Relaxed structures from a DFT study of an adlayer of atomic F on Rh(211)

They can include metastable forms and reference structures, such as a clean host or a free molecule. Learned potentials proposed many of the starting structures, and made any amorphous part.

A slab (FRh72), relaxed in rev-vdW-DF2 with the first 36 atoms held:
73
Lattice="10.4379 0 0 -2.0876 10.227 0 0 0 25" pbc="T T F"
Rh 9.394 0.852 6
Rh 7.307 2.557 6
Rh 5.219 4.261 6
Rh 3.131 5.966 6
Rh 1.044 7.67 6
Rh -1.044 9.375 6
Rh 3.479 0 6.778
Rh 1.392 1.704 6.778
Rh -0.696 3.409 6.778
Rh 7.654 5.114 6.778
Rh 5.567 6.818 6.778
Rh 3.479 8.523 6.778
Rh 5.915 0.852 7.556
Rh 3.827 2.557 7.556
Rh 1.74 4.261 7.556
Rh -0.348 5.966 7.556
Rh 8.002 7.67 7.556
Rh 5.915 9.375 7.556
Rh 0 0 8.334
Rh 8.35 1.704 8.334
Rh 6.263 3.409 8.334
Rh 4.175 5.114 8.334
Rh 2.088 6.818 8.334
Rh 0 8.523 8.334
Rh 2.436 0.852 9.112
Rh 0.348 2.557 9.112
Rh 8.698 4.261 9.112
Rh 6.611 5.966 9.112
Rh 4.523 7.67 9.112
Rh 2.436 9.375 9.112
Rh 6.959 0 9.89
Rh 4.871 1.704 9.89
Rh 2.783 3.409 9.89
Rh 0.696 5.114 9.89
Rh -1.392 6.818 9.89
Rh 6.959 8.523 9.89
Rh 9.385 0.841 10.65
Rh 7.289 2.545 10.655
Rh 5.207 4.245 10.655
Rh 3.119 5.951 10.655
Rh 1.031 7.655 10.655
Rh -1.052 9.355 10.655
Rh 1.374 1.679 11.396
Rh 9.721 3.386 11.396
Rh 7.634 5.095 11.394
Rh 5.546 6.794 11.394
Rh 3.459 8.497 11.394
Rh 1.378 10.204 11.394
Rh 5.934 0.835 12.208
Rh 3.833 2.551 12.177
Rh 1.739 4.26 12.178
Rh -0.355 5.97 12.177
Rh 7.981 7.686 12.208
Rh 5.915 9.374 12.171
Rh 0.002 0 13.026
Rh 8.35 1.707 13.026
Rh 6.264 3.414 13.039
Rh 4.173 5.109 13.039
Rh 2.084 6.815 13.039
Rh 0.005 8.525 13.039
Rh 2.427 0.845 13.69
Rh 0.344 2.552 13.693
Rh 8.693 4.251 13.69
Rh 6.601 5.958 13.691
Rh 4.501 7.643 13.681
Rh 2.43 9.364 13.691
Rh 4.832 1.666 14.413
Rh 2.754 3.361 14.413
Rh 0.655 5.075 14.413
Rh 9.016 6.772 14.413
Rh 6.95 8.475 14.448
Rh 4.826 10.209 14.448
F 6.025 9.51 16.023

A slab (FRh72), relaxed in rev-vdW-DF2 with the first 36 atoms held:
73
Lattice="10.4379 0 0 -2.0876 10.227 0 0 0 25" pbc="T T F"
Rh 9.394 0.852 6
Rh 7.307 2.557 6
Rh 5.219 4.261 6
Rh 3.131 5.966 6
Rh 1.044 7.67 6
Rh -1.044 9.375 6
Rh 3.479 0 6.778
Rh 1.392 1.704 6.778
Rh -0.696 3.409 6.778
Rh 7.654 5.114 6.778
Rh 5.567 6.818 6.778
Rh 3.479 8.523 6.778
Rh 5.915 0.852 7.556
Rh 3.827 2.557 7.556
Rh 1.74 4.261 7.556
Rh -0.348 5.966 7.556
Rh 8.002 7.67 7.556
Rh 5.915 9.375 7.556
Rh 0 0 8.334
Rh 8.35 1.704 8.334
Rh 6.263 3.409 8.334
Rh 4.175 5.114 8.334
Rh 2.088 6.818 8.334
Rh 0 8.523 8.334
Rh 2.436 0.852 9.112
Rh 0.348 2.557 9.112
Rh 8.698 4.261 9.112
Rh 6.611 5.966 9.112
Rh 4.523 7.67 9.112
Rh 2.436 9.375 9.112
Rh 6.959 0 9.89
Rh 4.871 1.704 9.89
Rh 2.783 3.409 9.89
Rh 0.696 5.114 9.89
Rh -1.392 6.818 9.89
Rh 6.959 8.523 9.89
Rh 9.382 0.837 10.655
Rh 7.294 2.542 10.655
Rh 5.211 4.241 10.656
Rh 3.122 5.954 10.65
Rh 1.027 7.657 10.656
Rh -1.056 9.358 10.655
Rh 1.371 1.68 11.395
Rh 9.723 3.383 11.395
Rh 7.641 5.09 11.395
Rh 5.549 6.792 11.397
Rh 3.458 8.499 11.397
Rh 1.372 10.208 11.395
Rh 5.908 0.856 12.178
Rh 3.806 2.572 12.209
Rh 1.74 4.26 12.172
Rh -0.328 5.947 12.209
Rh 8.009 7.663 12.178
Rh 5.914 9.373 12.179
Rh 8.347 1.701 13.04
Rh 6.267 3.411 13.04
Rh 4.178 5.113 13.026
Rh 2.088 6.82 13.026
Rh 0.002 8.527 13.04
Rh 8.349 10.222 13.039
Rh 2.427 0.843 13.692
Rh 0.325 2.527 13.683
Rh 8.692 4.25 13.692
Rh 6.602 5.958 13.691
Rh 4.52 7.665 13.694
Rh 2.431 9.364 13.691
Rh 4.842 1.658 14.414
Rh 2.774 3.362 14.45
Rh 0.652 5.094 14.449
Rh 9.008 6.779 14.414
Rh 6.929 8.475 14.414
Rh 4.831 10.188 14.414
F 1.847 4.394 16.026

A slab (FRh72), relaxed in rev-vdW-DF2 with the first 36 atoms held:
73
Lattice="10.4379 0 0 -2.0876 10.227 0 0 0 25" pbc="T T F"
Rh 9.394 0.852 6
Rh 7.307 2.557 6
Rh 5.219 4.261 6
Rh 3.131 5.966 6
Rh 1.044 7.67 6
Rh -1.044 9.375 6
Rh 3.479 0 6.778
Rh 1.392 1.704 6.778
Rh -0.696 3.409 6.778
Rh 7.654 5.114 6.778
Rh 5.567 6.818 6.778
Rh 3.479 8.523 6.778
Rh 5.915 0.852 7.556
Rh 3.827 2.557 7.556
Rh 1.74 4.261 7.556
Rh -0.348 5.966 7.556
Rh 8.002 7.67 7.556
Rh 5.915 9.375 7.556
Rh 0 0 8.334
Rh 8.35 1.704 8.334
Rh 6.263 3.409 8.334
Rh 4.175 5.114 8.334
Rh 2.088 6.818 8.334
Rh 0 8.523 8.334
Rh 2.436 0.852 9.112
Rh 0.348 2.557 9.112
Rh 8.698 4.261 9.112
Rh 6.611 5.966 9.112
Rh 4.523 7.67 9.112
Rh 2.436 9.375 9.112
Rh 6.959 0 9.89
Rh 4.871 1.704 9.89
Rh 2.783 3.409 9.89
Rh 0.696 5.114 9.89
Rh -1.392 6.818 9.89
Rh 6.959 8.523 9.89
Rh 9.383 0.842 10.655
Rh 7.295 2.542 10.655
Rh 5.207 4.247 10.655
Rh 3.124 5.953 10.656
Rh 1.034 7.661 10.659
Rh -1.051 9.363 10.659
Rh 1.371 1.68 11.393
Rh 9.703 3.397 11.43
Rh 7.635 5.09 11.398
Rh 5.563 6.777 11.431
Rh 3.459 8.497 11.393
Rh 1.375 10.207 11.389
Rh 5.909 0.846 12.176
Rh 3.822 2.55 12.176
Rh 1.737 4.258 12.175
Rh -0.348 5.968 12.174
Rh 8.004 7.671 12.173
Rh 5.912 9.371 12.175
Rh 8.347 1.695 13.041
Rh 6.249 3.392 13.02
Rh 4.167 5.108 13.041
Rh 2.085 6.817 13.039
Rh -2.088 10.224 13.039
Rh -0.016 8.503 13.065
Rh 2.422 0.831 13.692
Rh 0.348 2.537 13.695
Rh 8.707 4.224 13.707
Rh 6.573 5.967 13.708
Rh 4.504 7.667 13.695
Rh 2.418 9.357 13.692
Rh 4.828 1.652 14.412
Rh 2.756 3.36 14.412
Rh 0.703 5.066 14.411
Rh -1.392 6.818 14.415
Rh 6.911 8.521 14.411
Rh 4.828 10.19 14.412
F 7.831 5.339 15.524

A slab (F4Rh72), relaxed in rev-vdW-DF2 with the first 36 atoms held:
76
Lattice="10.4379 0 0 -2.0876 10.227 0 0 0 25" pbc="T T F"
Rh 9.394 0.852 6
Rh 7.307 2.557 6
Rh 5.219 4.261 6
Rh 3.131 5.966 6
Rh 1.044 7.67 6
Rh -1.044 9.375 6
Rh 3.479 0 6.778
Rh 1.392 1.704 6.778
Rh -0.696 3.409 6.778
Rh 7.654 5.114 6.778
Rh 5.567 6.818 6.778
Rh 3.479 8.523 6.778
Rh 5.915 0.852 7.556
Rh 3.827 2.557 7.556
Rh 1.74 4.261 7.556
Rh -0.348 5.966 7.556
Rh 8.002 7.67 7.556
Rh 5.915 9.375 7.556
Rh 0 0 8.334
Rh 8.35 1.704 8.334
Rh 6.263 3.409 8.334
Rh 4.175 5.114 8.334
Rh 2.088 6.818 8.334
Rh 0 8.523 8.334
Rh 2.436 0.852 9.112
Rh 0.348 2.557 9.112
Rh 8.698 4.261 9.112
Rh 6.611 5.966 9.112
Rh 4.523 7.67 9.112
Rh 2.436 9.375 9.112
Rh 6.959 0 9.89
Rh 4.871 1.704 9.89
Rh 2.783 3.409 9.89
Rh 0.696 5.114 9.89
Rh -1.392 6.818 9.89
Rh 6.959 8.523 9.89
Rh 9.378 0.832 10.648
Rh 7.297 2.538 10.648
Rh 5.202 4.248 10.648
Rh 3.115 5.946 10.648
Rh 1.034 7.652 10.648
Rh -1.06 9.362 10.648
Rh 1.379 1.687 11.399
Rh 9.727 3.393 11.399
Rh 7.637 5.092 11.403
Rh 5.554 6.8 11.399
Rh 3.464 8.507 11.399
Rh 1.374 10.205 11.403
Rh 5.907 0.867 12.213
Rh 3.844 2.552 12.212
Rh 1.745 4.268 12.227
Rh -0.356 5.981 12.213
Rh 8.019 7.666 12.212
Rh 5.921 9.382 12.227
Rh 0.006 0.015 13.022
Rh 8.364 1.713 13.022
Rh 6.268 3.415 13.016
Rh 4.181 5.128 13.022
Rh 2.101 6.827 13.022
Rh 0.005 8.529 13.017
Rh 2.426 0.83 13.687
Rh 0.347 2.556 13.683
Rh 8.679 4.247 13.687
Rh 6.601 5.944 13.687
Rh 4.522 7.669 13.683
Rh 2.416 9.361 13.687
Rh 4.863 1.696 14.504
Rh 2.724 3.425 14.45
Rh 0.724 5.058 14.451
Rh 9.038 6.809 14.504
Rh 6.899 8.538 14.45
Rh 4.899 10.172 14.451
F 6.159 0.945 16.025
F 3.868 2.813 16.026
F -0.103 6.06 16.025
F 8.043 7.926 16.026

A slab (F4Rh72), relaxed in rev-vdW-DF2 with the first 36 atoms held:
76
Lattice="10.4379 0 0 -2.0876 10.227 0 0 0 25" pbc="T T F"
Rh 9.394 0.852 6
Rh 7.307 2.557 6
Rh 5.219 4.261 6
Rh 3.131 5.966 6
Rh 1.044 7.67 6
Rh -1.044 9.375 6
Rh 3.479 0 6.778
Rh 1.392 1.704 6.778
Rh -0.696 3.409 6.778
Rh 7.654 5.114 6.778
Rh 5.567 6.818 6.778
Rh 3.479 8.523 6.778
Rh 5.915 0.852 7.556
Rh 3.827 2.557 7.556
Rh 1.74 4.261 7.556
Rh -0.348 5.966 7.556
Rh 8.002 7.67 7.556
Rh 5.915 9.375 7.556
Rh 0 0 8.334
Rh 8.35 1.704 8.334
Rh 6.263 3.409 8.334
Rh 4.175 5.114 8.334
Rh 2.088 6.818 8.334
Rh 0 8.523 8.334
Rh 2.436 0.852 9.112
Rh 0.348 2.557 9.112
Rh 8.698 4.261 9.112
Rh 6.611 5.966 9.112
Rh 4.523 7.67 9.112
Rh 2.436 9.375 9.112
Rh 6.959 0 9.89
Rh 4.871 1.704 9.89
Rh 2.783 3.409 9.89
Rh 0.696 5.114 9.89
Rh -1.392 6.818 9.89
Rh 6.959 8.523 9.89
Rh 9.383 0.832 10.643
Rh 5.201 4.247 10.643
Rh 1.032 7.656 10.645
Rh 7.291 2.538 10.653
Rh 3.116 5.948 10.651
Rh -1.058 9.357 10.651
Rh 1.378 1.684 11.399
Rh 9.726 3.389 11.397
Rh 7.638 5.094 11.397
Rh 5.549 6.801 11.399
Rh 3.46 8.508 11.402
Rh 1.381 10.205 11.402
Rh 3.845 2.549 12.193
Rh 1.742 4.27 12.229
Rh -0.344 5.971 12.177
Rh 8.01 7.673 12.229
Rh 5.904 9.391 12.193
Rh 5.92 0.858 12.287
Rh 0.007 0.009 13.02
Rh 8.366 1.712 13.006
Rh 6.267 3.426 13.007
Rh 4.182 5.122 13.02
Rh 2.093 6.824 13.026
Rh 0.004 8.529 13.026
Rh 2.428 0.828 13.678
Rh 0.336 2.558 13.682
Rh 8.684 4.244 13.682
Rh 6.614 5.955 13.682
Rh 4.502 7.658 13.679
Rh 2.417 9.353 13.7
Rh 2.723 3.408 14.433
Rh 6.971 8.463 14.433
Rh 4.8 1.758 14.501
Rh 0.703 5.071 14.46
Rh 9.003 6.817 14.46
Rh 4.938 10.168 14.501
F 6.284 1.305 15.873
F -0.209 6.136 16
F 3.745 2.717 16.071
F 6.088 9.326 16.071

A slab (F4Rh72), relaxed in rev-vdW-DF2 with the first 36 atoms held:
76
Lattice="10.4379 0 0 -2.0876 10.227 0 0 0 25" pbc="T T F"
Rh 9.394 0.852 6
Rh 7.307 2.557 6
Rh 5.219 4.261 6
Rh 3.131 5.966 6
Rh 1.044 7.67 6
Rh -1.044 9.375 6
Rh 3.479 0 6.778
Rh 1.392 1.704 6.778
Rh -0.696 3.409 6.778
Rh 7.654 5.114 6.778
Rh 5.567 6.818 6.778
Rh 3.479 8.523 6.778
Rh 5.915 0.852 7.556
Rh 3.827 2.557 7.556
Rh 1.74 4.261 7.556
Rh -0.348 5.966 7.556
Rh 8.002 7.67 7.556
Rh 5.915 9.375 7.556
Rh 0 0 8.334
Rh 8.35 1.704 8.334
Rh 6.263 3.409 8.334
Rh 4.175 5.114 8.334
Rh 2.088 6.818 8.334
Rh 0 8.523 8.334
Rh 2.436 0.852 9.112
Rh 0.348 2.557 9.112
Rh 8.698 4.261 9.112
Rh 6.611 5.966 9.112
Rh 4.523 7.67 9.112
Rh 2.436 9.375 9.112
Rh 6.959 0 9.89
Rh 4.871 1.704 9.89
Rh 2.783 3.409 9.89
Rh 0.696 5.114 9.89
Rh -1.392 6.818 9.89
Rh 6.959 8.523 9.89
Rh 9.388 0.84 10.644
Rh 5.211 4.249 10.647
Rh 3.118 5.954 10.648
Rh 1.032 7.654 10.642
Rh -1.06 9.356 10.648
Rh 7.296 2.545 10.65
Rh 1.393 1.668 11.439
Rh 9.73 3.384 11.399
Rh 7.639 5.097 11.397
Rh 5.548 6.797 11.399
Rh 3.443 8.52 11.439
Rh 1.376 10.207 11.395
Rh 5.919 0.854 12.23
Rh 3.83 2.561 12.171
Rh 1.742 4.268 12.23
Rh -0.35 5.964 12.171
Rh 8 7.668 12.235
Rh 5.921 9.378 12.171
Rh 10.432 0.004 13.021
Rh 8.357 1.71 13.02
Rh 6.26 3.405 13.035
Rh 4.181 5.119 13.017
Rh 2.091 6.816 13.022
Rh -0.011 8.511 12.993
Rh 2.399 0.83 13.703
Rh 0.349 2.56 13.694
Rh 8.675 4.23 13.681
Rh 6.604 5.955 13.692
Rh 4.51 7.645 13.684
Rh 2.435 9.346 13.705
Rh 4.874 10.225 14.447
Rh 4.95 1.748 14.46
Rh 2.747 3.439 14.461
Rh 0.685 5.082 14.451
Rh 9.008 6.795 14.451
Rh 6.954 8.484 14.453
F 3.513 -0.001 15.407
F 4.069 2.927 15.958
F -0.219 6.13 16.013
F 6.051 9.527 16.021

A slab (F6Rh72), relaxed in rev-vdW-DF2 with the first 36 atoms held:
78
Lattice="10.4379 0 0 -2.0876 10.227 0 0 0 25" pbc="T T F"
Rh 9.394 0.852 6
Rh 7.307 2.557 6
Rh 5.219 4.261 6
Rh 3.131 5.966 6
Rh 1.044 7.67 6
Rh -1.044 9.375 6
Rh 3.479 0 6.778
Rh 1.392 1.704 6.778
Rh -0.696 3.409 6.778
Rh 7.654 5.114 6.778
Rh 5.567 6.818 6.778
Rh 3.479 8.523 6.778
Rh 5.915 0.852 7.556
Rh 3.827 2.557 7.556
Rh 1.74 4.261 7.556
Rh -0.348 5.966 7.556
Rh 8.002 7.67 7.556
Rh 5.915 9.375 7.556
Rh 0 0 8.334
Rh 8.35 1.704 8.334
Rh 6.263 3.409 8.334
Rh 4.175 5.114 8.334
Rh 2.088 6.818 8.334
Rh 0 8.523 8.334
Rh 2.436 0.852 9.112
Rh 0.348 2.557 9.112
Rh 8.698 4.261 9.112
Rh 6.611 5.966 9.112
Rh 4.523 7.67 9.112
Rh 2.436 9.375 9.112
Rh 6.959 0 9.89
Rh 4.871 1.704 9.89
Rh 2.783 3.409 9.89
Rh 0.696 5.114 9.89
Rh -1.392 6.818 9.89
Rh 6.959 8.523 9.89
Rh 9.383 0.833 10.642
Rh 7.298 2.542 10.643
Rh 5.212 4.253 10.644
Rh 3.119 5.957 10.643
Rh 1.037 7.652 10.646
Rh -1.061 9.367 10.641
Rh 9.733 3.389 11.396
Rh 7.658 5.077 11.442
Rh 5.553 6.799 11.4
Rh 3.446 8.528 11.436
Rh 1.369 10.209 11.397
Rh 1.382 1.691 11.482
Rh 5.903 0.862 12.212
Rh 3.845 2.552 12.205
Rh 1.745 4.269 12.217
Rh -0.36 5.975 12.216
Rh 8.013 7.666 12.202
Rh 5.919 9.38 12.222
Rh 10.432 0.005 13.019
Rh 8.35 1.696 12.986
Rh 6.255 3.415 13.021
Rh 4.181 5.131 13.012
Rh 2.1 6.807 13.03
Rh -0.011 8.512 12.974
Rh 2.411 0.822 13.717
Rh 0.352 2.542 13.708
Rh 8.659 4.239 13.709
Rh 6.597 5.948 13.688
Rh 4.521 7.67 13.684
Rh 2.407 9.333 13.709
Rh 6.9 8.533 14.448
Rh 4.941 1.803 14.499
Rh 2.771 3.47 14.451
Rh 0.817 5.137 14.462
Rh 9.021 6.856 14.503
Rh 4.924 10.175 14.458
F -0.688 3.38 15.396
F 1.297 10.125 15.379
F 0.037 6.325 15.927
F 6.293 1.072 15.977
F 3.963 2.958 16.005
F 7.995 7.9 16.045

A slab (F6Rh72), relaxed in rev-vdW-DF2 with the first 36 atoms held:
78
Lattice="10.4379 0 0 -2.0876 10.227 0 0 0 25" pbc="T T F"
Rh 9.394 0.852 6
Rh 7.307 2.557 6
Rh 5.219 4.261 6
Rh 3.131 5.966 6
Rh 1.044 7.67 6
Rh -1.044 9.375 6
Rh 3.479 0 6.778
Rh 1.392 1.704 6.778
Rh -0.696 3.409 6.778
Rh 7.654 5.114 6.778
Rh 5.567 6.818 6.778
Rh 3.479 8.523 6.778
Rh 5.915 0.852 7.556
Rh 3.827 2.557 7.556
Rh 1.74 4.261 7.556
Rh -0.348 5.966 7.556
Rh 8.002 7.67 7.556
Rh 5.915 9.375 7.556
Rh 0 0 8.334
Rh 8.35 1.704 8.334
Rh 6.263 3.409 8.334
Rh 4.175 5.114 8.334
Rh 2.088 6.818 8.334
Rh 0 8.523 8.334
Rh 2.436 0.852 9.112
Rh 0.348 2.557 9.112
Rh 8.698 4.261 9.112
Rh 6.611 5.966 9.112
Rh 4.523 7.67 9.112
Rh 2.436 9.375 9.112
Rh 6.959 0 9.89
Rh 4.871 1.704 9.89
Rh 2.783 3.409 9.89
Rh 0.696 5.114 9.89
Rh -1.392 6.818 9.89
Rh 6.959 8.523 9.89
Rh 9.385 0.835 10.639
Rh 5.206 4.251 10.639
Rh 3.117 5.953 10.645
Rh 1.033 7.649 10.638
Rh -1.061 9.355 10.646
Rh 7.295 2.541 10.65
Rh 1.403 1.668 11.439
Rh 9.729 3.388 11.4
Rh 7.639 5.101 11.398
Rh 5.55 6.805 11.402
Rh 3.447 8.524 11.444
Rh 1.382 10.207 11.394
Rh 3.842 2.551 12.195
Rh 1.748 4.274 12.219
Rh -0.359 5.974 12.191
Rh 5.922 9.383 12.213
Rh 5.921 0.861 12.268
Rh 8.005 7.675 12.267
Rh 0.002 0.014 13.003
Rh 8.366 1.713 13.002
Rh 6.27 3.425 13.008
Rh 4.184 5.126 13.015
Rh 2.097 6.813 13.019
Rh -0.001 8.513 12.969
Rh 2.417 0.825 13.707
Rh 0.351 2.554 13.678
Rh 8.679 4.252 13.679
Rh 6.595 5.933 13.69
Rh 4.522 7.658 13.674
Rh 2.407 9.332 13.712
Rh 2.725 3.451 14.444
Rh 0.708 5.053 14.441
Rh 4.898 1.856 14.491
Rh -1.347 6.768 14.497
Rh 6.926 8.534 14.496
Rh 4.922 10.203 14.501
F 1.306 10.111 15.375
F 8.482 8.24 15.819
F 6.386 1.387 15.856
F 3.89 2.929 16.02
F -0.19 5.925 16.055
F 5.757 9.164 16.091

A slab (F6Rh72), relaxed in rev-vdW-DF2 with the first 36 atoms held:
78
Lattice="10.4379 0 0 -2.0876 10.227 0 0 0 25" pbc="T T F"
Rh 9.394 0.852 6
Rh 7.307 2.557 6
Rh 5.219 4.261 6
Rh 3.131 5.966 6
Rh 1.044 7.67 6
Rh -1.044 9.375 6
Rh 3.479 0 6.778
Rh 1.392 1.704 6.778
Rh -0.696 3.409 6.778
Rh 7.654 5.114 6.778
Rh 5.567 6.818 6.778
Rh 3.479 8.523 6.778
Rh 5.915 0.852 7.556
Rh 3.827 2.557 7.556
Rh 1.74 4.261 7.556
Rh -0.348 5.966 7.556
Rh 8.002 7.67 7.556
Rh 5.915 9.375 7.556
Rh 0 0 8.334
Rh 8.35 1.704 8.334
Rh 6.263 3.409 8.334
Rh 4.175 5.114 8.334
Rh 2.088 6.818 8.334
Rh 0 8.523 8.334
Rh 2.436 0.852 9.112
Rh 0.348 2.557 9.112
Rh 8.698 4.261 9.112
Rh 6.611 5.966 9.112
Rh 4.523 7.67 9.112
Rh 2.436 9.375 9.112
Rh 6.959 0 9.89
Rh 4.871 1.704 9.89
Rh 2.783 3.409 9.89
Rh 0.696 5.114 9.89
Rh -1.392 6.818 9.89
Rh 6.959 8.523 9.89
Rh 9.378 0.832 10.649
Rh 7.291 2.538 10.635
Rh 5.203 4.241 10.649
Rh 3.116 5.947 10.635
Rh 1.027 7.65 10.65
Rh -1.059 9.356 10.635
Rh 1.378 1.687 11.399
Rh 9.728 3.392 11.399
Rh 7.641 5.096 11.399
Rh 5.553 6.801 11.399
Rh 3.465 8.505 11.399
Rh 1.378 10.21 11.399
Rh 5.919 0.857 12.202
Rh 1.744 4.266 12.202
Rh 8.007 7.675 12.202
Rh 3.837 2.568 12.262
Rh -0.339 5.977 12.262
Rh 5.924 9.386 12.262
Rh 0.014 0.009 12.998
Rh 8.356 1.72 12.998
Rh 6.276 3.418 12.998
Rh 4.181 5.129 12.998
Rh 2.101 6.827 12.998
Rh 0.006 8.538 12.998
Rh 2.412 0.824 13.68
Rh 0.344 2.552 13.669
Rh 8.675 4.232 13.68
Rh 6.607 5.961 13.669
Rh 4.5 7.642 13.68
Rh 2.432 9.37 13.669
Rh 6.923 0.012 14.492
Rh 4.889 1.672 14.492
Rh 2.748 3.421 14.492
Rh 0.715 5.081 14.492
Rh 9.01 6.83 14.492
Rh 6.978 8.49 14.492
F 4.351 3.198 15.78
F 0.175 6.606 15.78
F 6.438 10.015 15.78
F 5.765 0.669 16.087
F 1.59 4.078 16.087
F 7.853 7.487 16.087

A slab (F8Rh72), relaxed in rev-vdW-DF2 with the first 36 atoms held:
80
Lattice="10.4379 0 0 -2.0876 10.227 0 0 0 25" pbc="T T F"
Rh 9.394 0.852 6
Rh 7.307 2.557 6
Rh 5.219 4.261 6
Rh 3.131 5.966 6
Rh 1.044 7.67 6
Rh -1.044 9.375 6
Rh 3.479 0 6.778
Rh 1.392 1.704 6.778
Rh -0.696 3.409 6.778
Rh 7.654 5.114 6.778
Rh 5.567 6.818 6.778
Rh 3.479 8.523 6.778
Rh 5.915 0.852 7.556
Rh 3.827 2.557 7.556
Rh 1.74 4.261 7.556
Rh -0.348 5.966 7.556
Rh 8.002 7.67 7.556
Rh 5.915 9.375 7.556
Rh 0 0 8.334
Rh 8.35 1.704 8.334
Rh 6.263 3.409 8.334
Rh 4.175 5.114 8.334
Rh 2.088 6.818 8.334
Rh 0 8.523 8.334
Rh 2.436 0.852 9.112
Rh 0.348 2.557 9.112
Rh 8.698 4.261 9.112
Rh 6.611 5.966 9.112
Rh 4.523 7.67 9.112
Rh 2.436 9.375 9.112
Rh 6.959 0 9.89
Rh 4.871 1.704 9.89
Rh 2.783 3.409 9.89
Rh 0.696 5.114 9.89
Rh -1.392 6.818 9.89
Rh 6.959 8.523 9.89
Rh 9.385 0.834 10.642
Rh 7.294 2.543 10.628
Rh 5.212 4.248 10.647
Rh 3.12 5.958 10.632
Rh 1.031 7.655 10.645
Rh -1.059 9.363 10.632
Rh 9.736 3.391 11.395
Rh 7.664 5.085 11.44
Rh 5.552 6.804 11.402
Rh 3.448 8.529 11.44
Rh 1.371 10.221 11.399
Rh 1.382 1.696 11.485
Rh 5.913 0.85 12.202
Rh 1.744 4.267 12.209
Rh 8.005 7.676 12.199
Rh 3.837 2.57 12.27
Rh -0.34 5.969 12.263
Rh 5.925 9.384 12.257
Rh 0.003 0.006 12.999
Rh 8.346 1.706 12.953
Rh 6.268 3.417 12.994
Rh 4.186 5.136 12.994
Rh 2.106 6.827 13
Rh -0.01 8.522 12.961
Rh 2.395 0.822 13.723
Rh 0.33 2.545 13.715
Rh 8.656 4.22 13.708
Rh 6.602 5.969 13.669
Rh 4.5 7.648 13.684
Rh 2.417 9.357 13.707
Rh 6.97 0.034 14.497
Rh 4.991 1.758 14.489
Rh 2.786 3.486 14.505
Rh 0.803 5.189 14.493
Rh 9.003 6.855 14.495
Rh 6.973 8.486 14.493
F 9.541 3.192 15.345
F 1.183 10.007 15.343
F 4.353 3.199 15.802
F 0.145 6.646 15.784
F 6.5 10.04 15.757
F 5.946 0.833 16.077
F 1.759 4.277 16.088
F 7.821 7.462 16.085

A slab (F8Rh72), relaxed in rev-vdW-DF2 with the first 36 atoms held:
80
Lattice="10.4379 0 0 -2.0876 10.227 0 0 0 25" pbc="T T F"
Rh 9.394 0.852 6
Rh 7.307 2.557 6
Rh 5.219 4.261 6
Rh 3.131 5.966 6
Rh 1.044 7.67 6
Rh -1.044 9.375 6
Rh 3.479 0 6.778
Rh 1.392 1.704 6.778
Rh -0.696 3.409 6.778
Rh 7.654 5.114 6.778
Rh 5.567 6.818 6.778
Rh 3.479 8.523 6.778
Rh 5.915 0.852 7.556
Rh 3.827 2.557 7.556
Rh 1.74 4.261 7.556
Rh -0.348 5.966 7.556
Rh 8.002 7.67 7.556
Rh 5.915 9.375 7.556
Rh 0 0 8.334
Rh 8.35 1.704 8.334
Rh 6.263 3.409 8.334
Rh 4.175 5.114 8.334
Rh 2.088 6.818 8.334
Rh 0 8.523 8.334
Rh 2.436 0.852 9.112
Rh 0.348 2.557 9.112
Rh 8.698 4.261 9.112
Rh 6.611 5.966 9.112
Rh 4.523 7.67 9.112
Rh 2.436 9.375 9.112
Rh 6.959 0 9.89
Rh 4.871 1.704 9.89
Rh 2.783 3.409 9.89
Rh 0.696 5.114 9.89
Rh -1.392 6.818 9.89
Rh 6.959 8.523 9.89
Rh 9.39 0.838 10.639
Rh 7.293 2.546 10.645
Rh 5.213 4.247 10.635
Rh 3.115 5.962 10.642
Rh 1.04 7.656 10.635
Rh -1.052 9.366 10.64
Rh 9.733 3.389 11.394
Rh 5.545 6.8 11.397
Rh 1.384 10.208 11.397
Rh 1.382 1.684 11.487
Rh 7.646 5.105 11.476
Rh 3.471 8.516 11.483
Rh 3.829 2.552 12.22
Rh 1.757 4.252 12.213
Rh -0.345 5.966 12.204
Rh 7.987 7.687 12.209
Rh 5.914 9.373 12.228
Rh 5.918 0.858 12.271
Rh 8.353 1.704 12.97
Rh 6.268 3.415 13.001
Rh 4.167 5.105 12.961
Rh 2.078 6.813 13.023
Rh -0.001 8.511 12.968
Rh -2.086 10.223 13.015
Rh 2.418 0.819 13.717
Rh 0.333 2.518 13.713
Rh 8.683 4.259 13.701
Rh 6.582 5.927 13.712
Rh 4.492 7.638 13.717
Rh 2.411 9.327 13.724
Rh -1.326 6.802 14.445
Rh 7.032 0.02 14.509
Rh 4.912 1.836 14.499
Rh 2.809 3.452 14.505
Rh 0.685 5.24 14.453
Rh 7.054 8.593 14.503
F 9.711 3.399 15.387
F 5.421 6.613 15.353
F 1.232 10.01 15.357
F 6.4 1.434 15.848
F 2.024 4.785 15.911
F 8.416 7.931 15.967
F 3.864 2.654 16.074
F 6.007 9.47 16.065
